Relaxed crystal structures

Bi2O2(SO3) (P1), relaxed in r2SCAN:
{"group": "P1", "cell": {"a": 4.154, "b": 4.244, "c": 6.966, "alpha": 105.49, "beta": 99.94, "gamma": 91.96}, "sites": [["Bi", "1a", 0, 0, 0], ["Bi", "1a", 0.4468, 0.3031, 0.6461], ["S", "1a", 0.7728, 0.5713, 0.3531], ["O", "1a", 0.1379, 0.5208, 0.3791], ["O", "1a", 0.5254, 0.8237, 0.8094], ["O", "1a", 0.644, 0.3762, 0.128], ["O", "1a", 0.7464, 0.9236, 0.355], ["O", "1a", 1.0029, 0.3303, 0.8113]]}

GdBi11O12(SO3)6 (P1), relaxed in r2SCAN:
{"group": "P1", "cell": {"a": 8.127, "b": 12.187, "c": 9.164, "alpha": 129.28, "beta": 100.97, "gamma": 90.1}, "sites": [["Gd", "1a", 0.053, -0.0071, -0.0013], ["Bi", "1a", 0.0517, 0.3071, -0.0166], ["Bi", "1a", 0.0588, 0.6417, -0.0078], ["Bi", "1a", 0.5322, -0.0261, -0.0166], ["Bi", "1a", 0.5457, 0.3075, 0.0016], ["Bi", "1a", 0.541, 0.6409, -0.0224], ["Bi", "1a", 0.2241, 0.3046, 0.6343], ["Bi", "1a", 0.2017, 0.6459, 0.6395], ["Bi", "1a", 0.2234, 0.982, 0.6462], ["Bi", "1a", 0.7212, 0.3164, 0.6557], ["Bi", "1a", 0.7334, 0.6628, 0.6655], ["Bi", "1a", 0.7122, 0.9784, 0.6447], ["S", "1a", 0.3706, 0.3309, 0.3627], ["S", "1a", 0.3826, 0.6518, 0.3546], ["S", "1a", 0.3565, 0.9767, 0.324], ["S", "1a", 0.8797, 0.302, 0.3308], ["S", "1a", 0.8299, 0.6138, 0.2863], ["S", "1a", 0.8758, 0.9529, 0.2954], ["O", "1a", 0.0179, 0.2365, 0.2196], ["O", "1a", -0.1019, 0.7201, 0.511], ["O", "1a", 0.0089, 0.86, 0.2785], ["O", "1a", 0.5539, 0.4011, 0.4799], ["O", "1a", 0.5447, 0.5994, 0.3882], ["O", "1a", 0.5421, 1.041, 0.4301], ["O", "1a", 0.263, 0.2218, 0.8114], ["O", "1a", 0.2356, 0.5303, 0.7604], ["O", "1a", 0.262, 0.9111, 0.8175], ["O", "1a", 0.7631, 0.2436, 0.8426], ["O", "1a", 0.7763, 0.5513, 0.8419], ["O", "1a", 0.747, 0.9071, 0.8237], ["O", "1a", 0.3671, 0.2231, 0.146], ["O", "1a", 0.3413, 0.5705, 0.1362], ["O", "1a", 0.3495, 0.8182, 0.1514], ["O", "1a", 0.72, 0.2353, 0.166], ["O", "1a", 0.9866, 0.5891, 0.2077], ["O", "1a", 0.7331, 0.8537, 0.1071], ["O", "1a", 0.3056, 0.0404, 0.2246], ["O", "1a", 0.2836, 0.4466, 0.376], ["O", "1a", 0.4398, 0.8114, 0.4626], ["O", "1a", 0.9547, 0.051, 0.2698], ["O", "1a", 0.912, 0.4608, 0.4303], ["O", "1a", 0.7332, 0.7098, 0.2575], ["O", "1a", 0.0081, 0.0683, 0.8095], ["O", "1a", 0.015, 0.3642, 0.7905], ["O", "1a", 0.0192, 0.7526, 0.8632], ["O", "1a", 0.507, 0.0692, 0.8113], ["O", "1a", 0.5008, 0.3799, 0.7978], ["O", "1a", 0.482, 0.7285, 0.7954]]}

GdBi15O16(SO3)8 (P1), relaxed in r2SCAN:
{"group": "P1", "cell": {"a": 7.996, "b": 9.012, "c": 15.126, "alpha": 110.98, "beta": 104.9, "gamma": 63.84}, "sites": [["Gd", "1a", 0.1624, 0.1359, 0.3249], ["Bi", "1a", 0.6528, 0.1406, 0.3216], ["Bi", "1a", 0.4068, 0.6506, 0.3253], ["Bi", "1a", 0.9217, 0.6167, 0.3269], ["Bi", "1a", 0.139, 0.132, 0.8326], ["Bi", "1a", 0.643, 0.1369, 0.823], ["Bi", "1a", 0.4017, 0.63, 0.8195], ["Bi", "1a", 0.8893, 0.6283, 0.8222], ["Bi", "1a", 0.0629, -0.0513, -0.0043], ["Bi", "1a", 0.5639, -0.0165, -0.0059], ["Bi", "1a", 0.314, 0.4784, -0.002], ["Bi", "1a", 0.8096, 0.4734, -0.0067], ["Bi", "1a", 0.0515, -0.0285, 0.4914], ["Bi", "1a", 0.5662, -0.0194, 0.4915], ["Bi", "1a", 0.3319, 0.4711, 0.4998], ["Bi", "1a", 0.8152, 0.4663, 0.4932], ["S", "1a", 0.2017, 0.2473, 0.1378], ["S", "1a", 0.7118, 0.2861, 0.1814], ["S", "1a", 0.527, 0.795, 0.1606], ["S", "1a", 0.99, 0.782, 0.1688], ["S", "1a", 0.2107, 0.2729, 0.6496], ["S", "1a", 0.7094, 0.2737, 0.6693], ["S", "1a", 0.4373, 0.8496, 0.6578], ["S", "1a", 0.9799, 0.7829, 0.6589], ["O", "1a", 0.2698, 0.2802, 0.2451], ["O", "1a", 0.8951, 0.3002, 0.2387], ["O", "1a", 0.5585, 0.9458, 0.1539], ["O", "1a", 0.1937, 0.6552, 0.1678], ["O", "1a", 0.3104, 0.3397, 0.7467], ["O", "1a", 0.8704, 0.3073, 0.7419], ["O", "1a", 0.5239, 0.797, 0.7501], ["O", "1a", 0.1888, 0.6727, 0.653], ["O", "1a", 0.057, 0.439, 0.4205], ["O", "1a", 0.555, 0.4247, 0.4004], ["O", "1a", 0.3027, 0.9303, 0.4161], ["O", "1a", 0.814, 0.9179, 0.3951], ["O", "1a", 0.0468, 0.4291, 0.9188], ["O", "1a", 0.5443, 0.4291, 0.9061], ["O", "1a", 0.2859, 0.9373, 0.9181], ["O", "1a", 0.8007, 0.9182, 0.8978], ["O", "1a", 0.3481, 0.248, 0.0894], ["O", "1a", 0.7483, 0.188, 0.0777], ["O", "1a", 0.3946, 0.756, 0.0699], ["O", "1a", 0.9309, 0.7915, 0.0653], ["O", "1a", 0.3178, 0.2527, 0.5715], ["O", "1a", 0.7575, 0.2293, 0.5687], ["O", "1a", 0.498, 0.6909, 0.5726], ["O", "1a", 0.9173, 0.8558, 0.5735], ["O", "1a", 0.0326, 0.4102, 0.13], ["O", "1a", 0.5851, 0.4692, 0.1791], ["O", "1a", 0.4127, 0.8743, 0.2454], ["O", "1a", 0.9969, 0.9573, 0.2288], ["O", "1a", 0.0269, 0.4247, 0.64], ["O", "1a", 0.5548, 0.4531, 0.6809], ["O", "1a", 0.5453, 0.9546, 0.6574], ["O", "1a", 0.9769, 0.9331, 0.7494], ["O", "1a", 0.4422, 0.1741, 0.407], ["O", "1a", 0.9264, 0.187, 0.4148], ["O", "1a", 0.6821, 0.6779, 0.402], ["O", "1a", 0.1722, 0.6783, 0.4122], ["O", "1a", 0.4332, 0.1766, 0.9094], ["O", "1a", 0.9203, 0.192, 0.9192], ["O", "1a", 0.6732, 0.6628, 0.9009], ["O", "1a", 0.1579, 0.6702, 0.9089]]}

EuBi11O11(SO3)6F (P1), relaxed in r2SCAN:
{"group": "P1", "cell": {"a": 12.512, "b": 9.321, "c": 9.064, "alpha": 82.84, "beta": 130.5, "gamma": 117.4}, "sites": [["Eu", "1a", 0.414, 0.1471, 0.6655], ["Bi", "1a", 0.0882, 0.1359, 0.6616], ["Bi", "1a", 0.7277, 0.1206, 0.6465], ["Bi", "1a", 0.2282, 0.6255, 0.6365], ["Bi", "1a", 0.5829, 0.6488, 0.6539], ["Bi", "1a", 0.9152, 0.655, 0.6455], ["Bi", "1a", 0.0203, -0.0213, -0.0019], ["Bi", "1a", 0.3733, -0.0112, 0.0137], ["Bi", "1a", 0.6544, -0.0444, -0.0142], ["Bi", "1a", 0.1627, 0.449, -0.0258], ["Bi", "1a", 0.516, 0.4858, 0.0213], ["Bi", "1a", 0.8987, 0.496, 0.0227], ["S", "1a", 0.1301, 0.2859, 0.3522], ["S", "1a", 0.4613, 0.2877, 0.3388], ["S", "1a", 0.7761, 0.2937, 0.3305], ["S", "1a", 0.2862, 0.8003, 0.3641], ["S", "1a", 0.6238, 0.791, 0.3495], ["S", "1a", 0.9708, 0.7871, 0.3753], ["O", "1a", 0.2977, 0.3169, 0.4583], ["O", "1a", 0.5118, 0.1806, 0.3067], ["O", "1a", 0.9242, 0.3294, 0.3697], ["O", "1a", 0.0357, 0.6981, 0.3475], ["O", "1a", 0.4356, 0.8257, 0.4124], ["O", "1a", 0.7911, 0.8221, 0.4504], ["O", "1a", 0.2525, 0.4148, 0.8273], ["F", "1a", 0.6039, 0.4422, 0.8488], ["O", "1a", 0.9166, 0.408, 0.8289], ["O", "1a", 0.0938, 0.9248, 0.8266], ["O", "1a", 0.4003, 0.8964, 0.8115], ["O", "1a", 0.7566, 0.9115, 0.7968], ["O", "1a", 0.2871, 0.2286, 0.1444], ["O", "1a", 0.6304, 0.1766, 0.1091], ["O", "1a", 1.0099, 0.1662, 0.1451], ["O", "1a", 0.1441, 0.7075, 0.1343], ["O", "1a", 0.5125, 0.7067, 0.1261], ["O", "1a", 0.8279, 0.7733, 0.1674], ["O", "1a", 0.1396, 0.4524, 0.3041], ["O", "1a", 0.5554, 0.4621, 0.3324], ["O", "1a", 0.7658, 0.4529, 0.3032], ["O", "1a", 0.1058, 0.9695, 0.4741], ["O", "1a", 0.2975, 0.9687, 0.3667], ["O", "1a", 0.6423, 0.9627, 0.3425], ["O", "1a", 0.3449, 0.1894, 0.8621], ["O", "1a", 0.6535, 0.1307, 0.8077], ["O", "1a", 0.9962, 0.1713, 0.8093], ["O", "1a", 0.1366, 0.6298, 0.7841], ["O", "1a", 0.5043, 0.6836, 0.8038], ["O", "1a", 0.8303, 0.6636, 0.8247]]}

EuBi11O11(SO3)6F (P1), relaxed in HSEsol:
{"group": "P1", "cell": {"a": 12.386, "b": 9.208, "c": 9.027, "alpha": 82.79, "beta": 130.49, "gamma": 117.41}, "sites": [["Eu", "1a", 0.4133, 0.1479, 0.663], ["Bi", "1a", 0.09, 0.1371, 0.6618], ["Bi", "1a", 0.7269, 0.119, 0.6464], ["Bi", "1a", 0.2271, 0.6245, 0.6362], ["Bi", "1a", 0.5834, 0.6488, 0.6544], ["Bi", "1a", 0.9148, 0.6558, 0.6457], ["Bi", "1a", 0.0224, -0.021, -0.0044], ["Bi", "1a", 0.3775, -0.0092, 0.0154], ["Bi", "1a", 0.6534, -0.0463, -0.0142], ["Bi", "1a", 0.1619, 0.4472, -0.0278], ["Bi", "1a", 0.5189, 0.4859, 0.023], ["Bi", "1a", 0.9002, 0.4955, 0.0228], ["S", "1a", 0.13, 0.2867, 0.3496], ["S", "1a", 0.4609, 0.2891, 0.3342], ["S", "1a", 0.7761, 0.2931, 0.3325], ["S", "1a", 0.2851, 0.8007, 0.363], ["S", "1a", 0.622, 0.7901, 0.3469], ["S", "1a", 0.9686, 0.7851, 0.3774], ["O", "1a", 0.2996, 0.324, 0.4552], ["O", "1a", 0.5113, 0.1811, 0.3034], ["O", "1a", 0.9254, 0.3292, 0.3738], ["O", "1a", 0.0352, 0.6988, 0.3491], ["O", "1a", 0.4357, 0.8248, 0.4148], ["O", "1a", 0.7929, 0.8261, 0.4564], ["O", "1a", 0.2546, 0.4174, 0.828], ["F", "1a", 0.605, 0.4476, 0.8489], ["O", "1a", 0.9177, 0.4073, 0.831], ["O", "1a", 0.0917, 0.9247, 0.8246], ["O", "1a", 0.4008, 0.8945, 0.8152], ["O", "1a", 0.7596, 0.912, 0.7924], ["O", "1a", 0.2863, 0.2297, 0.1409], ["O", "1a", 0.6314, 0.1764, 0.1122], ["O", "1a", 0.0122, 0.1661, 0.1451], ["O", "1a", 0.1441, 0.707, 0.1348], ["O", "1a", 0.5183, 0.7093, 0.1262], ["O", "1a", 0.8228, 0.7687, 0.1711], ["O", "1a", 0.1346, 0.4519, 0.2992], ["O", "1a", 0.5542, 0.4632, 0.3241], ["O", "1a", 0.7656, 0.4529, 0.3041], ["O", "1a", 0.101, 0.9689, 0.4733], ["O", "1a", 0.2962, 0.9698, 0.3614], ["O", "1a", 0.6371, 0.9611, 0.3384], ["O", "1a", 0.3456, 0.1897, 0.8647], ["O", "1a", 0.6545, 0.1266, 0.8077], ["O", "1a", 0.9978, 0.1744, 0.8085], ["O", "1a", 0.1327, 0.6251, 0.7791], ["O", "1a", 0.507, 0.6889, 0.8019], ["O", "1a", 0.8319, 0.6636, 0.8256]]}

Bi11CmO12(SO3)6 (P1), relaxed in r2SCAN:
{"group": "P1", "cell": {"a": 9.216, "b": 12.345, "c": 8.996, "alpha": 129.95, "beta": 83.26, "gamma": 116.88}, "sites": [["Cm", "1a", 0.0603, 0.0181, 0.0186], ["Bi", "1a", 0.0568, 0.3117, -0.0251], ["Bi", "1a", 0.0638, 0.667, -0.0002], ["Bi", "1a", 0.562, 0.167, 0], ["Bi", "1a", 0.549, 0.4909, -0.0126], ["Bi", "1a", 0.5432, 0.8389, -0.0061], ["Bi", "1a", 0.2234, 0.0369, 0.6338], ["Bi", "1a", 0.2242, 0.3799, 0.6373], ["Bi", "1a", 0.2186, 0.7292, 0.6548], ["Bi", "1a", 0.7292, 0.2242, 0.6595], ["Bi", "1a", 0.7297, 0.5616, 0.6642], ["Bi", "1a", 0.7142, 0.8777, 0.6394], ["S", "1a", 0.3719, 0.1069, 0.3546], ["S", "1a", 0.3838, 0.4312, 0.3548], ["S", "1a", 0.3665, 0.7546, 0.3385], ["S", "1a", 0.8766, 0.2637, 0.3509], ["S", "1a", 0.8548, 0.5988, 0.3626], ["S", "1a", 0.8752, 0.9069, 0.3045], ["O", "1a", 0.033, 0.264, 0.2727], ["O", "1a", 0.0434, 0.7138, 0.4283], ["O", "1a", 0.032, 0.8888, 0.2921], ["O", "1a", 0.5522, 0.2431, 0.459], ["O", "1a", 0.5475, 0.429, 0.3638], ["O", "1a", 0.557, 0.8558, 0.4067], ["O", "1a", 0.2405, 0.2807, 0.7815], ["O", "1a", 0.268, 0.6399, 0.8125], ["O", "1a", 0.2681, 0.978, 0.8221], ["O", "1a", 0.7583, 0.1403, 0.8211], ["O", "1a", 0.7711, 0.4734, 0.8404], ["O", "1a", 0.7493, 0.8114, 0.8218], ["O", "1a", 0.3005, 0.2983, 0.129], ["O", "1a", 0.3239, 0.596, 0.1239], ["O", "1a", 0.3676, 0.9718, 0.1398], ["O", "1a", 0.7361, 0.1321, 0.156], ["O", "1a", 0.822, 0.4412, 0.1542], ["O", "1a", 0.7483, 0.7502, 0.1025], ["O", "1a", 0.275, 0.1651, 0.3181], ["O", "1a", 0.432, 0.5909, 0.4148], ["O", "1a", 0.3148, 0.8444, 0.3141], ["O", "1a", 0.9222, 0.0321, 0.2869], ["O", "1a", 0.9003, 0.4271, 0.4448], ["O", "1a", 0.7729, 0.6666, 0.3277], ["O", "1a", 0.0049, 0.052, 0.8011], ["O", "1a", 0.0039, 0.3743, 0.8104], ["O", "1a", 0.0303, 0.7517, 0.8565], ["O", "1a", 0.511, 0.2155, 0.8083], ["O", "1a", 0.4917, 0.5234, 0.7874], ["O", "1a", 0.5011, 0.8894, 0.8132]]}

Bi11MnO11(SO3)6F (P1), relaxed in r2SCAN:
{"group": "P1", "cell": {"a": 12.367, "b": 9.144, "c": 9.158, "alpha": 83.26, "beta": 130.56, "gamma": 116.85}, "sites": [["Mn", "1a", 0.416, 0.1395, 0.6694], ["Bi", "1a", 0.0902, 0.1356, 0.6516], ["Bi", "1a", 0.7209, 0.1232, 0.6387], ["Bi", "1a", 0.229, 0.6258, 0.625], ["Bi", "1a", 0.5764, 0.6498, 0.6498], ["Bi", "1a", 0.9136, 0.6518, 0.645], ["Bi", "1a", 0.0275, -0.0095, -0.0006], ["Bi", "1a", 0.3679, -0.0173, -0.0056], ["Bi", "1a", 0.6592, -0.0266, -0.0212], ["Bi", "1a", 0.1672, 0.4531, -0.0299], ["Bi", "1a", 0.5229, 0.4895, 0.0152], ["Bi", "1a", 0.8839, 0.4897, 0.0082], ["S", "1a", 0.1561, 0.2832, 0.3799], ["S", "1a", 0.4646, 0.292, 0.3303], ["S", "1a", 0.7877, 0.2871, 0.3409], ["S", "1a", 0.2862, 0.8097, 0.3785], ["S", "1a", 0.6138, 0.7872, 0.3406], ["S", "1a", 0.9559, 0.7756, 0.368], ["O", "1a", 0.3138, 0.2852, 0.4783], ["O", "1a", 0.5021, 0.1723, 0.2873], ["O", "1a", 0.9389, 0.3273, 0.3797], ["O", "1a", 0.0203, 0.6903, 0.3317], ["O", "1a", 0.4473, 0.8378, 0.4518], ["O", "1a", 0.791, 0.8337, 0.4644], ["O", "1a", 0.2542, 0.416, 0.8256], ["F", "1a", 0.6079, 0.4293, 0.851], ["O", "1a", 0.9199, 0.4192, 0.8266], ["O", "1a", 0.0964, 0.9276, 0.8266], ["O", "1a", 0.4032, 0.9122, 0.7938], ["O", "1a", 0.754, 0.9184, 0.8017], ["O", "1a", 0.2864, 0.2365, 0.1404], ["O", "1a", 0.6446, 0.1705, 0.1216], ["O", "1a", 1.0268, 0.1793, 0.1623], ["O", "1a", 0.1561, 0.7234, 0.1536], ["O", "1a", 0.5231, 0.7198, 0.122], ["O", "1a", 0.8037, 0.7557, 0.1638], ["O", "1a", 0.193, 0.4642, 0.3632], ["O", "1a", 0.5579, 0.4649, 0.3174], ["O", "1a", 0.7726, 0.4451, 0.3157], ["O", "1a", 0.0849, 0.9617, 0.4576], ["O", "1a", 0.3031, 0.9833, 0.3925], ["O", "1a", 0.6198, 0.9554, 0.3388], ["O", "1a", 0.3459, 0.1816, 0.838], ["O", "1a", 0.6531, 0.1587, 0.807], ["O", "1a", 0.9922, 0.1754, 0.8082], ["O", "1a", 0.1397, 0.6383, 0.7835], ["O", "1a", 0.4991, 0.6754, 0.8012], ["O", "1a", 0.8257, 0.6614, 0.8258]]}

GdBi11O12(CO3)(SO3)5 (P1), relaxed in r2SCAN:
{"group": "P1", "cell": {"a": 12.147, "b": 9.059, "c": 9.284, "alpha": 83.59, "beta": 129.36, "gamma": 117.16}, "sites": [["Gd", "1a", 0.3898, 0.1288, 0.6194], ["Bi", "1a", 0.057, 0.1275, 0.6507], ["Bi", "1a", 0.7294, 0.1217, 0.651], ["Bi", "1a", 0.2454, 0.6361, 0.664], ["Bi", "1a", 0.5544, 0.6256, 0.6529], ["Bi", "1a", 0.8953, 0.6286, 0.639], ["Bi", "1a", 0.0007, -0.0526, -0.007], ["Bi", "1a", 0.3325, -0.0395, -0.0311], ["Bi", "1a", 0.6716, -0.0337, -0.0031], ["Bi", "1a", 0.1714, 0.4574, -0.0038], ["Bi", "1a", 0.4994, 0.438, 0.0036], ["Bi", "1a", 0.8243, 0.4506, -0.0353], ["S", "1a", 0.1108, 0.2803, 0.3345], ["C", "1a", 0.4306, 0.3213, 0.3021], ["S", "1a", 0.7705, 0.2699, 0.3357], ["S", "1a", 0.2666, 0.7858, 0.3243], ["S", "1a", 0.6025, 0.7739, 0.329], ["S", "1a", 0.9465, 0.7862, 0.3377], ["O", "1a", 0.1702, 0.1629, 0.3373], ["O", "1a", 0.5209, 0.2917, 0.464], ["O", "1a", 0.958, 0.3583, 0.4914], ["O", "1a", 0.1321, 0.8664, 0.4978], ["O", "1a", 0.4457, 0.8327, 0.4946], ["O", "1a", 0.6427, 0.643, 0.3131], ["O", "1a", 0.2719, 0.4461, 0.8477], ["O", "1a", 0.5786, 0.4189, 0.8044], ["O", "1a", 0.8984, 0.4204, 0.7945], ["O", "1a", 0.0825, 0.9267, 0.8089], ["O", "1a", 0.4226, 0.928, 0.8137], ["O", "1a", 0.7647, 0.9376, 0.8353], ["O", "1a", 0.3893, 0.2559, 0.1463], ["O", "1a", 0.7251, 0.2508, 0.1395], ["O", "1a", 1.0509, 0.337, 0.1477], ["O", "1a", 0.2305, 0.749, 0.1382], ["O", "1a", 0.5553, 0.8465, 0.1531], ["O", "1a", 0.9043, 0.7606, 0.1431], ["O", "1a", 0.2687, 0.439, 0.5035], ["O", "1a", 0.3752, 0.4185, 0.2907], ["O", "1a", 0.7276, 0.4015, 0.34], ["O", "1a", -0.0914, 0.9247, 0.3387], ["O", "1a", 0.2733, 0.9571, 0.3307], ["O", "1a", 0.7676, 0.9187, 0.5091], ["O", "1a", 0.3248, 0.1731, 0.8031], ["O", "1a", 0.6616, 0.1715, 0.8042], ["O", "1a", 1.006, 0.1853, 0.8312], ["O", "1a", 0.1631, 0.6872, 0.801], ["O", "1a", 0.5176, 0.6865, 0.8417], ["O", "1a", 0.8346, 0.675, 0.8111]]}

Bi2O2(SO3) (P1), no spin, relaxed in r2SCAN:
{"group": "P1", "cell": {"a": 8.039, "b": 8.996, "c": 15.076, "alpha": 110.71, "beta": 105, "gamma": 63.76}, "sites": [["Bi", "1a", 0.1624, 0.1359, 0.3249], ["Bi", "1a", 0.6674, 0.1477, 0.3249], ["Bi", "1a", 0.4372, 0.6286, 0.3246], ["Bi", "1a", 0.9093, 0.6301, 0.3251], ["Bi", "1a", 0.1519, 0.1263, 0.8302], ["Bi", "1a", 0.6591, 0.1404, 0.8249], ["Bi", "1a", 0.4085, 0.6294, 0.816], ["Bi", "1a", 0.9132, 0.6108, 0.8243], ["Bi", "1a", 0.0698, -0.0526, -0.0084], ["Bi", "1a", 0.5766, -0.0388, -0.0092], ["Bi", "1a", 0.335, 0.4578, -0.0038], ["Bi", "1a", 0.8074, 0.475, 0.0004], ["Bi", "1a", 0.083, -0.0431, 0.4893], ["Bi", "1a", 0.5823, -0.0229, 0.4907], ["Bi", "1a", 0.3372, 0.4809, 0.4976], ["Bi", "1a", 0.849, 0.4599, 0.5009], ["S", "1a", 0.2443, 0.2825, 0.1629], ["S", "1a", 0.737, 0.259, 0.1529], ["S", "1a", 0.4614, 0.8479, 0.1687], ["S", "1a", 1.0108, 0.7719, 0.169], ["S", "1a", 0.2349, 0.2713, 0.666], ["S", "1a", 0.7156, 0.2755, 0.6511], ["S", "1a", 0.5488, 0.7841, 0.6543], ["S", "1a", 0.9904, 0.7823, 0.6587], ["O", "1a", 0.373, 0.3491, 0.2473], ["O", "1a", 0.7502, 0.3791, 0.2543], ["O", "1a", 0.5797, 0.948, 0.1759], ["O", "1a", 0.2229, 0.6704, 0.171], ["O", "1a", 0.3784, 0.3289, 0.7433], ["O", "1a", 0.8218, 0.3199, 0.7506], ["O", "1a", 0.4653, 0.8406, 0.7466], ["O", "1a", 0.195, 0.6611, 0.6577], ["O", "1a", 0.0577, 0.4348, 0.4099], ["O", "1a", 0.5828, 0.4338, 0.4255], ["O", "1a", 0.3225, 0.9287, 0.4002], ["O", "1a", 0.8139, 0.9333, 0.4025], ["O", "1a", 0.0531, 0.429, 0.9106], ["O", "1a", 0.5676, 0.426, 0.9088], ["O", "1a", 0.3099, 0.9262, 0.9089], ["O", "1a", 0.8026, 0.9351, 0.912], ["O", "1a", 0.3081, 0.2686, 0.0709], ["O", "1a", 0.9376, 0.1603, 0.1324], ["O", "1a", 0.4733, 0.7302, 0.0665], ["O", "1a", 0.9521, 0.8047, 0.0698], ["O", "1a", 0.2787, 0.2532, 0.5691], ["O", "1a", 0.8345, 0.2359, 0.5752], ["O", "1a", 0.3978, 0.7644, 0.5697], ["O", "1a", 0.9456, 0.8579, 0.5746], ["O", "1a", 0.0545, 0.4297, 0.1693], ["O", "1a", 0.6489, 0.3747, 0.0846], ["O", "1a", 0.5739, 0.7349, 0.2363], ["O", "1a", 0.9902, 0.9429, 0.2456], ["O", "1a", 0.0541, 0.4326, 0.6816], ["O", "1a", 0.5594, 0.4503, 0.6462], ["O", "1a", 0.5726, 0.9444, 0.6542], ["O", "1a", 0.9881, 0.9292, 0.7508], ["O", "1a", 0.4457, 0.1813, 0.404], ["O", "1a", 0.9557, 0.1883, 0.4138], ["O", "1a", 0.6966, 0.6859, 0.4222], ["O", "1a", 0.1816, 0.6793, 0.401], ["O", "1a", 0.4405, 0.1778, 0.9072], ["O", "1a", 0.9422, 0.184, 0.925], ["O", "1a", 0.6778, 0.6771, 0.913], ["O", "1a", 0.1713, 0.6677, 0.8914]]}
